Relaxed crystal structures

Be10Ge3Te16 (P-43n), relaxed in r2SCAN+rVV10:
{"group": "P-43n", "cell": {"a": 11.384}, "sites": [["Ge", "6c", 0.25, 0.5, 0], ["Be", "12f", 0.2471, 0, 0], ["Be", "8e", 0.2514, 0.2514, 0.2514], ["Te", "8e", 0.1256, 0.1256, 0.1256], ["Te", "24i", 0.1293, 0.3841, 0.3674]]}

Be2GeTe4 (P-42c), relaxed in r2SCAN+rVV10:
{"group": "P-42c", "cell": {"a": 5.693, "c": 11.437}, "sites": [["Ge", "2e", 0, 0, 0], ["Be", "2f", 0.5, 0.5, 0], ["Be", "2d", 0, 0.5, 0.25], ["Te", "8n", 0.2683, 0.2562, 0.135]]}
